Relaxed structures: CuGePS

Shear strain was applied to CuGePS between [1-100] and [11-20]. The strain is the decrease of the right angle between them, in hundredths of a radian. Indices refer to the conventional cell of the ordered crystal (R3m). Only the atoms relaxed in the strained cells.

CuGePS (R3m), relaxed in HISS:
{"group": "R3m", "cell": {"a": 3.737, "c": 18.495}, "sites": [["Cu", "3a", 0, 0, 0.9993], ["Ge", "3a", 0, 0, 0.4918], ["P", "3a", 0, 0, 0.8774], ["S", "3a", 0, 0, 0.3744]]}

CuGePS (R3m), +1.12% shear strain between [1-100] and [11-20], relaxed in r2SCAN:
4
Lattice="3.2348 -1.8555 0 -0.021 -3.7474 0 -1.0713 1.8676 -6.1545" pbc="T T T"
S 1.071 -1.862 -5.434
Ge 1.071 -1.869 -3.224
P 0 0.003 -2.232
Cu 0 -0.007 -0.012

CuGePS (R3m), +1.12% shear strain between [1-100] and [11-20], relaxed in PBEsol:
4
Lattice="3.223 -1.8487 0 -0.0209 -3.7337 0 -1.0674 1.8608 -6.1088" pbc="T T T"
Cu 2.156 0.006 -6.092
S 1.067 -1.855 -5.429
Ge 1.068 -1.863 -3.205
P 0 0.003 -2.203

CuGePS (R3m), +1.12% shear strain between [1-100] and [11-20], relaxed in HSE06:
4
Lattice="3.2446 -1.8611 0 -0.021 -3.7587 0 -1.0745 1.8733 -6.1856" pbc="T T T"
S 1.074 -1.868 -5.44
Ge 1.075 -1.874 -3.248
P 0 0.003 -2.264
Cu 0 -0.007 -0.004

CuGePS (R3m), +1.12% shear strain between [1-100] and [11-20], relaxed in HISS:
4
Lattice="3.226 -1.8505 0 -0.0209 -3.7372 0 -1.0684 1.8625 -6.1648" pbc="T T T"
S 1.068 -1.858 -5.405
Ge 1.068 -1.862 -3.234
P 0 0.004 -2.268
Cu 0 -0.008 -0.012

CuGePS (R3m), +2.25% shear strain between [1-100] and [11-20], relaxed in r2SCAN:
4
Lattice="3.2243 -1.8372 0 -0.0422 -3.7474 0 -1.0607 1.8615 -6.1545" pbc="T T T"
S 1.06 -1.85 -5.434
Ge 1.061 -1.865 -3.223
P 0 0.005 -2.232
Cu 0 -0.013 -0.012

CuGePS (R3m), +2.25% shear strain between [1-100] and [11-20], relaxed in PBEsol:
4
Lattice="3.2125 -1.8305 0 -0.042 -3.7337 0 -1.0568 1.8547 -6.1088" pbc="T T T"
Cu 2.155 0.011 -6.092
S 1.056 -1.842 -5.429
Ge 1.057 -1.86 -3.204
P 0 0.006 -2.204

CuGePS (R3m), +2.25% shear strain between [1-100] and [11-20], relaxed in HSE06:
4
Lattice="3.234 -1.8427 0 -0.0423 -3.7587 0 -1.0639 1.8671 -6.1856" pbc="T T T"
S 1.064 -1.856 -5.44
Ge 1.064 -1.869 -3.248
P 0 0.006 -2.264
Cu 0 -0.014 -0.004

CuGePS (R3m), +2.25% shear strain between [1-100] and [11-20], relaxed in HISS:
4
Lattice="3.2155 -1.8322 0 -0.042 -3.7372 0 -1.0578 1.8564 -6.1648" pbc="T T T"
S 1.058 -1.848 -5.405
Ge 1.058 -1.856 -3.234
P 0 0.008 -2.268
Cu 0 -0.017 -0.012

CuGePS (R3m), +3.38% shear strain between [1-100] and [11-20], relaxed in r2SCAN:
4
Lattice="3.2137 -1.8188 0 -0.0633 -3.7474 0 -1.0501 1.8554 -6.1545" pbc="T T T"
S 1.05 -1.838 -5.434
Ge 1.051 -1.861 -3.223
P -0.001 0.008 -2.232
Cu 0 -0.02 -0.011

CuGePS (R3m), +3.38% shear strain between [1-100] and [11-20], relaxed in PBEsol:
4
Lattice="3.2019 -1.8122 0 -0.0631 -3.7337 0 -1.0463 1.8486 -6.1088" pbc="T T T"
Cu 2.155 0.016 -6.092
S 1.045 -1.831 -5.429
Ge 1.048 -1.856 -3.204
P 0 0.009 -2.204

CuGePS (R3m), +3.38% shear strain between [1-100] and [11-20], relaxed in HSE06:
4
Lattice="3.2234 -1.8243 0 -0.0635 -3.7587 0 -1.0533 1.861 -6.1856" pbc="T T T"
S 1.053 -1.846 -5.44
Ge 1.054 -1.863 -3.248
P 0 0.01 -2.264
Cu 0 -0.023 -0.004

CuGePS (R3m), +3.38% shear strain between [1-100] and [11-20], relaxed in HISS:
4
Lattice="3.2049 -1.8139 0 -0.0632 -3.7372 0 -1.0472 1.8503 -6.1648" pbc="T T T"
S 1.046 -1.837 -5.405
Ge 1.049 -1.851 -3.234
P 0.001 0.011 -2.268
Cu -0.001 -0.024 -0.012
